Relaxed crystal structures

Ti3Mn2Ag (P4/mmm), relaxed in r2SCAN:
{"group": "P4/mmm", "cell": {"a": 2.984, "c": 9.746}, "sites": [["Ti", "1a", 0, 0, 0], ["Ti", "2g", 0, 0, 0.2939], ["Mn", "2h", 0.5, 0.5, 0.1573], ["Ag", "1d", 0.5, 0.5, 0.5]]}

Ti3Mn2Ag (P4/mmm), relaxed in revTPSS:
{"group": "P4/mmm", "cell": {"a": 2.968, "c": 9.677}, "sites": [["Ti", "1a", 0, 0, 0], ["Ti", "2g", 0, 0, 0.2957], ["Mn", "2h", 0.5, 0.5, 0.1571], ["Ag", "1d", 0.5, 0.5, 0.5]]}
